Relaxed structures from a DFT study of these cases:
- a 2-atom Ir cluster on monolayer 1T-PtSe2
- a single Ir adatom on monolayer 1T-PtSe2
- a 3-atom Ir cluster on monolayer 1T-PtSe2
- a 4-atom Ir cluster on monolayer 1T-PtSe2
- a 5-atom Ir cluster on monolayer 1T-PtSe2
- a 6-atom Ir cluster on monolayer 1T-PtSe2

They can include metastable forms and reference structures, such as a clean host or a free molecule. Learned potentials proposed many of the starting structures, and made any amorphous part.

A slab (Ir6Pt16Se32), relaxed in PBEsol:
54
Lattice="14.8016 0 0 7.4008 12.8186 0 0 0 21.2933" pbc="T T F"
Se 12.951 5.341 1.709
Se 3.769 2.096 1.946
Se 7.333 2.096 1.947
Se 12.951 11.832 1.946
Se 11.016 1.989 1.968
Se 14.887 1.989 1.968
Se 9.08 5.34 1.967
Se 16.823 5.34 1.967
Se 11.016 8.694 1.967
Se 14.886 8.694 1.967
Se 5.551 5.387 2.131
Se 9.211 11.727 2.133
Se 16.692 11.728 2.133
Se 7.389 8.553 2.304
Se 18.514 8.553 2.304
Se 20.352 11.736 2.304
Pt 12.951 3.174 3.074
Pt 11.075 6.425 3.073
Pt 14.828 6.425 3.072
Pt 1.925 3.161 3.238
Pt 9.176 3.161 3.238
Pt 12.951 9.701 3.237
Pt 3.713 0.007 3.31
Pt 7.389 0.007 3.31
Pt 5.551 3.19 3.309
Pt 0.034 0.007 3.509
Pt 11.068 0.007 3.509
Pt 3.711 6.376 3.508
Pt 7.39 6.376 3.508
Pt 9.275 9.64 3.508
Pt 16.628 9.64 3.508
Pt 5.551 9.614 3.618
Se 11.103 4.275 4.269
Se 14.8 4.275 4.268
Se 12.952 7.477 4.269
Se 5.551 1.069 4.596
Se 1.93 1.111 4.656
Se 9.171 1.111 4.656
Se 12.952 1.282 4.742
Se 3.704 4.181 4.655
Se 7.398 4.182 4.655
Se 9.436 7.371 4.74
Se 16.466 7.371 4.74
Se 11.179 10.73 4.655
Se 14.724 10.73 4.655
Se 5.551 7.425 4.862
Se 7.446 10.708 4.862
Se 18.456 10.708 4.862
Ir 11.622 4.574 6.467
Ir 14.281 4.575 6.467
Ir 12.951 6.878 6.468
Ir 12.952 2.57 6.716
Ir 10.551 6.73 6.718
Ir 15.351 6.73 6.718

A slab (Ir6Pt16Se32), relaxed in rev-vdW-DF2:
54
Lattice="14.8747 0 0 7.4374 12.8819 0 0 0 21.3984" pbc="T T F"
Se 13.015 5.369 1.703
Se 3.787 2.108 1.934
Se 7.37 2.108 1.934
Se 13.015 11.89 1.932
Se 11.07 2.005 1.952
Se 14.96 2.005 1.952
Se 9.13 5.364 1.954
Se 16.901 5.364 1.954
Se 11.075 8.733 1.954
Se 14.955 8.733 1.954
Se 5.578 5.409 2.11
Se 9.261 11.787 2.11
Se 16.77 11.787 2.109
Se 7.425 8.595 2.283
Se 18.605 8.594 2.283
Se 20.453 11.793 2.281
Pt 13.015 3.188 3.101
Pt 11.129 6.457 3.101
Pt 14.902 6.457 3.101
Pt 3.732 0.008 3.327
Pt 7.425 0.008 3.327
Pt 1.936 3.175 3.26
Pt 5.578 3.206 3.326
Pt 9.22 3.176 3.26
Pt 13.015 9.752 3.258
Pt 0.036 0.006 3.516
Pt 11.12 0.006 3.516
Pt 3.732 6.406 3.518
Pt 7.424 6.406 3.518
Pt 9.321 9.69 3.518
Pt 16.71 9.69 3.518
Pt 5.578 9.661 3.627
Se 11.156 4.294 4.32
Se 14.874 4.294 4.319
Se 13.015 7.515 4.322
Se 5.578 1.074 4.644
Se 1.938 1.112 4.704
Se 9.219 1.112 4.704
Se 3.724 4.205 4.705
Se 7.432 4.205 4.705
Se 11.23 10.784 4.704
Se 14.801 10.784 4.704
Se 13.015 1.278 4.793
Se 9.476 7.41 4.797
Se 16.554 7.41 4.797
Se 5.578 7.462 4.905
Se 7.483 10.762 4.903
Se 18.548 10.762 4.903
Ir 11.67 4.586 6.54
Ir 14.359 4.587 6.539
Ir 13.014 6.913 6.542
Ir 13.015 2.569 6.796
Ir 10.597 6.761 6.801
Ir 15.431 6.761 6.801

A slab (Ir6Pt16Se32), relaxed in PBEsol:
54
Lattice="14.8016 0 0 7.4008 12.8186 0 0 0 21.2933" pbc="T T F"
Se 15.114 2.248 1.489
Se 10.967 2.278 1.835
Se 20.364 11.569 1.809
Se 12.853 5.614 1.957
Se 9.463 11.571 1.959
Se 3.739 2.081 2.118
Se 16.62 5.367 2.093
Se 7.447 8.51 2.144
Se 18.464 8.533 2.131
Se 11.109 8.572 2.104
Se 14.807 8.576 2.118
Se 16.525 11.689 2.1
Se 7.398 2.107 2.182
Se 5.539 5.322 2.17
Se 9.236 5.4 2.16
Se 12.996 11.773 2.165
Pt 0.128 0.057 2.728
Pt 13.115 3.277 2.7
Pt 11.088 0.004 3.065
Pt 16.616 3.151 3.281
Pt 9.275 3.259 3.415
Pt 18.467 6.392 3.432
Pt 14.744 6.456 3.373
Pt 5.586 9.596 3.377
Pt 12.964 9.622 3.421
Pt 11.122 12.751 3.419
Pt 5.533 3.18 3.46
Pt 7.382 6.404 3.474
Pt 11.074 6.467 3.456
Pt 9.273 9.599 3.458
Pt 16.632 9.603 3.463
Pt 14.802 12.806 3.519
Se 13.066 1.135 3.866
Se 1.683 0.932 4.52
Se 14.629 4.194 4.452
Se 9.459 1.105 4.643
Se 18.627 10.814 4.59
Se 3.612 4.225 4.71
Se 16.621 7.449 4.735
Se 5.505 7.48 4.732
Se 12.947 7.503 4.725
Se 11.118 10.657 4.745
Se 5.523 1.063 4.788
Se 7.387 4.252 4.758
Se 9.214 7.485 4.805
Se 14.794 10.657 4.781
Se 10.852 4.452 4.945
Se 7.379 10.41 4.96
Ir 12.707 2.969 5.424
Ir 21.811 12.724 5.453
Ir 11.076 1.227 6.401
Ir 19.618 11.907 6.438
Ir 13.401 1.189 7.321
Ir 11.929 3.1 7.744

A slab (Ir6Pt16Se32), relaxed in rev-vdW-DF2:
54
Lattice="14.8747 0 0 7.4374 12.8819 0 0 0 21.3984" pbc="T T F"
Se 15.18 2.257 1.473
Se 11.031 2.291 1.833
Se 20.473 11.631 1.817
Se 12.923 5.638 1.933
Se 9.5 11.637 1.948
Se 3.759 2.09 2.095
Se 9.274 5.421 2.14
Se 16.703 5.397 2.067
Se 7.476 8.551 2.133
Se 11.164 8.617 2.074
Se 14.876 8.617 2.09
Se 18.558 8.577 2.117
Se 13.058 11.828 2.14
Se 16.613 11.751 2.086
Se 7.435 2.117 2.166
Se 5.566 5.347 2.152
Pt 13.18 3.299 2.741
Pt 0.134 0.069 2.765
Pt 11.143 0.005 3.1
Pt 16.694 3.164 3.283
Pt 9.32 3.274 3.435
Pt 18.556 6.422 3.444
Pt 14.817 6.489 3.378
Pt 5.615 9.642 3.409
Pt 13.026 9.669 3.429
Pt 11.177 12.814 3.428
Pt 5.558 3.195 3.472
Pt 7.416 6.432 3.49
Pt 11.129 6.5 3.452
Pt 9.319 9.645 3.465
Pt 16.709 9.648 3.471
Pt 14.871 12.867 3.527
Se 13.132 1.143 3.926
Se 14.719 4.228 4.526
Se 1.713 0.948 4.602
Se 18.713 10.861 4.65
Se 9.499 1.112 4.708
Se 5.549 1.066 4.83
Se 3.621 4.241 4.75
Se 7.418 4.268 4.807
Se 5.527 7.508 4.784
Se 9.267 7.52 4.84
Se 13.007 7.537 4.759
Se 16.701 7.486 4.777
Se 11.172 10.71 4.784
Se 14.865 10.708 4.821
Se 10.9 4.49 4.984
Se 7.432 10.441 5.024
Ir 12.76 2.993 5.492
Ir 21.919 12.769 5.518
Ir 11.126 1.242 6.495
Ir 19.702 11.964 6.525
Ir 13.481 1.193 7.397
Ir 12.011 3.125 7.842
